Relaxed structures: I4/m Hf5Te4(100) on R-3c Ga2O3(01-12)

2 cells of Hf5Te4(100) on 3 of Ga2O3(01-12), with [001] along [20-2-1]; the film is strained by +3.9% and −4.9% in the plane and +0.4% along its normal. The learned potential PET-MAD placed the film on the substrate, for up to three pairs of terminations. DFT then relaxed up to 6 Å on each side of the interface, with the rest of the substrate held and the rest of the film rigid, and the same atoms of each slab alone.

The interface (60 Ga, 30 Hf, 90 O and 24 Te atoms), relaxed in r2SCAN+rVV10:
204
Lattice="4.9855 5.3197 0 -9.971 5.3197 0 0 0 50.4" pbc="T T F"
O -4.252 3.525 7.349
O 0.734 3.525 7.349
O -8.208 6.185 7.349
O -3.223 6.185 7.349
O 1.763 6.185 7.349
O -4.252 8.844 7.349
Ga -2.666 2.64 7.774
Ga 2.32 2.64 7.774
Ga -9.793 5.299 7.773
Ga -4.808 5.299 7.773
Ga 0.178 5.299 7.773
Ga -2.666 7.96 7.774
O -0.957 1.434 8.338
O -6.517 4.095 8.337
O -1.532 4.095 8.337
O 3.454 4.095 8.337
O -5.942 6.754 8.338
O -0.957 6.754 8.338
Ga -5.028 2.933 9.149
Ga -0.043 2.933 9.149
Ga -7.432 5.594 9.149
Ga -2.447 5.594 9.149
Ga 2.539 5.594 9.149
Ga -5.028 8.253 9.149
O -3.272 2.186 9.581
O 1.713 2.186 9.581
O -4.201 4.846 9.58
O 0.785 4.846 9.58
O -3.272 7.506 9.581
O -4.201 10.166 9.58
O -5.751 3.087 10.934
O -0.766 3.087 10.934
O -6.71 5.749 10.934
O -1.725 5.749 10.934
O 3.261 5.749 10.934
O -5.751 8.406 10.934
Ga -2.495 2.326 11.306
Ga -4.983 4.985 11.304
Ga 0.003 4.985 11.304
Ga -7.48 7.646 11.306
Ga -2.495 7.646 11.306
Ga -4.983 10.305 11.304
O 0.98 1.133 12.063
O -3.473 3.793 12.063
O 1.513 3.793 12.063
O -4.005 6.453 12.063
O 0.98 6.453 12.063
O -3.473 9.113 12.063
Ga 0 2.605 12.827
Ga -7.478 5.265 12.827
Ga -2.493 5.265 12.827
Ga 2.493 5.265 12.827
Ga -4.986 7.925 12.827
Ga 0 7.925 12.827
O -1.736 1.842 13.164
O -5.742 4.502 13.164
O -0.756 4.502 13.164
O -6.722 7.162 13.164
O -1.736 7.162 13.164
O -5.742 9.822 13.164
O -4.229 2.76 14.592
O 0.756 2.76 14.592
O -8.235 5.42 14.592
O -3.249 5.42 14.592
O 1.736 5.42 14.592
O -4.229 8.08 14.592
Ga -2.493 1.997 14.929
Ga -4.986 4.657 14.929
Ga 0 4.657 14.929
Ga -7.478 7.317 14.929
Ga -2.493 7.317 14.929
Ga -4.986 9.977 14.929
O -0.98 0.809 15.694
O -6.498 3.469 15.694
O -1.513 3.469 15.694
O -5.966 6.129 15.694
O -0.98 6.129 15.694
O -6.498 8.789 15.694
Ga 0 2.281 16.458
Ga -7.478 4.941 16.458
Ga -2.493 4.941 16.458
Ga 2.493 4.941 16.458
Ga -4.985 7.601 16.458
Ga 0 7.601 16.458
O -4.229 4.178 16.795
O 0.756 4.178 16.795
O -8.235 6.838 16.795
O -3.249 6.838 16.795
O 1.736 6.838 16.795
O -4.229 9.498 16.795
O -0.756 2.437 18.223
O -6.722 5.097 18.223
O -1.736 5.097 18.223
O 3.249 5.097 18.223
O -5.742 7.756 18.223
O -0.756 7.756 18.223
Ga -2.493 1.674 18.56
Ga -4.986 4.333 18.56
Ga 0 4.333 18.56
Ga -7.478 6.993 18.56
Ga -2.493 6.993 18.56
Ga -4.986 9.653 18.56
O 1.512 3.125 19.324
O -3.483 3.152 19.304
O -8.98 5.788 19.345
O -4.013 5.811 19.302
O 0.974 5.801 19.29
O -3.462 8.479 19.305
Ga -0.037 7.246 20.046
Ga 0.004 1.939 20.091
Ga -7.522 4.608 20.137
Ga -2.496 4.622 20.054
Ga 2.527 4.59 20.055
Ga -4.952 7.303 20.079
O -1.728 1.197 20.419
O -0.759 3.84 20.444
O -6.685 6.482 20.412
O -1.764 6.5 20.444
O -5.791 3.853 20.451
O -5.736 9.163 20.452
O 1.713 4.778 21.747
O 0.816 2.005 21.831
O -3.306 4.771 21.776
O 0.744 7.414 21.751
O -4.238 7.477 21.814
O -8.253 4.777 22.008
Ga -7.343 6.723 22.122
Ga -5.017 4.003 22.174
Ga -0.016 4.106 22.177
Ga 2.451 6.612 22.16
Ga -2.62 6.651 22.245
Ga -5.028 9.162 22.351
O -1.6 2.806 22.938
O 3.998 5.422 23
O -1.026 5.477 23.004
O -1.51 8.029 23
O -6.6 8.163 23.028
O -6.063 5.45 23.076
Ga -0.088 1.755 23.529
Ga -2.639 4.281 23.568
Ga 0.098 6.973 23.558
Ga -7.412 4.154 23.708
Ga 2.334 4.333 23.661
O 0.666 3.513 23.898
O -4.282 3.465 23.967
O 1.697 6.136 23.972
O -3.227 6.021 24.068
O -4.105 8.84 24.325
Ga -4.989 6.329 24.534
O -7.064 4.397 25.595
Te 0.561 1.128 25.961
Te 3.198 3.63 26.196
Hf -3.859 8.958 26.371
Hf -6.587 5.988 26.804
Hf 1.14 3.002 28.046
Hf 3.697 5.798 28.014
Te -4.065 6.505 28.174
Te -6.553 3.657 28.548
Hf -8.686 5.723 29.234
Hf -6.162 8.439 29.191
Te 1.415 5.384 29.656
Te -1.064 2.704 29.752
Hf -6.004 5.73 30.546
Hf -3.564 8.3 30.585
Hf 1.422 2.913 31.236
Hf 3.872 5.513 31.239
Te -4.205 3.568 31.433
Te -1.712 6.209 31.428
Te -8.385 5.439 32.252
Te -5.892 8.099 32.252
Hf -1.54 3.476 32.452
Hf 0.952 6.135 32.452
Hf -4.03 5.969 33.075
Hf -1.537 8.629 33.075
Te -1.613 0.99 33.968
Te 0.88 3.65 33.968
Hf -3.794 3.163 34.523
Hf -1.301 5.823 34.523
Te -5.976 5.332 35.077
Te -3.483 7.992 35.077
Hf -1.063 3.009 35.97
Hf 1.43 5.669 35.97
Hf -3.557 5.511 36.589
Hf -1.064 8.171 36.589
Te 0.796 0.884 36.791
Te 3.289 3.544 36.791
Te -3.399 2.77 37.584
Te -0.907 5.429 37.584
Hf -6.481 6.098 37.809
Hf -3.988 8.758 37.809
Hf 0.913 3.315 38.426
Hf 3.405 5.975 38.426
Te -6.514 3.615 39.367
Te -4.021 6.275 39.367
Hf -8.789 5.819 39.8
Hf -6.296 8.479 39.8
Te -1.029 2.627 40.505
Te 1.463 5.287 40.505
Hf -6.208 5.86 41.144
Hf -3.715 8.52 41.144
Hf 1.544 2.682 41.735
Hf 4.036 5.342 41.735
Te -8.359 5.41 43.001
Te -5.866 8.07 43.001

The strained slab of I4/m Hf5Te4(100) alone (30 Hf and 24 Te atoms), relaxed in r2SCAN+rVV10:
54
Lattice="4.9855 5.3197 0 -9.971 5.3197 0 0 0 30.72" pbc="T T F"
Te -9.273 5.964 6.567
Te -6.709 8.553 7.164
Hf -6.903 5.844 8.282
Hf -4.053 8.884 8.272
Hf 1.005 2.539 8.837
Hf 3.852 5.571 8.836
Te -4.19 6.118 9.473
Te -1.578 8.656 9.701
Hf -6.271 8.149 10.262
Hf -8.732 5.462 10.464
Te 1.536 4.935 10.588
Te -0.994 2.297 10.836
Hf -5.939 5.314 11.724
Hf -3.519 7.891 11.729
Hf 1.459 2.596 12.35
Hf 3.866 5.134 12.357
Te -4.15 3.172 12.565
Te -1.656 5.829 12.553
Te -8.338 5.048 13.375
Te -5.846 7.708 13.375
Hf -1.494 3.085 13.575
Hf 0.999 5.745 13.575
Hf -3.983 5.578 14.198
Hf -1.49 8.238 14.198
Te 0.927 3.259 15.09
Te 3.419 5.919 15.09
Hf -3.747 2.772 15.646
Hf -1.254 5.432 15.646
Te -5.93 4.941 16.2
Te -3.437 7.601 16.2
Hf -1.017 2.618 17.092
Hf 1.476 5.278 17.092
Hf -3.51 5.12 17.711
Hf -1.017 7.78 17.711
Te -9.128 5.813 17.914
Te -6.636 8.473 17.914
Te -3.353 2.379 18.707
Te -0.86 5.039 18.707
Hf -6.434 5.707 18.931
Hf -3.942 8.367 18.931
Hf 0.959 2.925 19.549
Hf 3.452 5.585 19.549
Te -3.975 5.884 20.49
Te -1.482 8.544 20.49
Hf -8.742 5.428 20.922
Hf -6.25 8.088 20.922
Te -0.983 2.236 21.628
Te 1.51 4.896 21.628
Hf -6.161 5.469 22.267
Hf -3.668 8.129 22.267
Hf 1.59 2.291 22.857
Hf 4.083 4.951 22.857
Te -8.312 5.019 24.124
Te -5.82 7.679 24.124
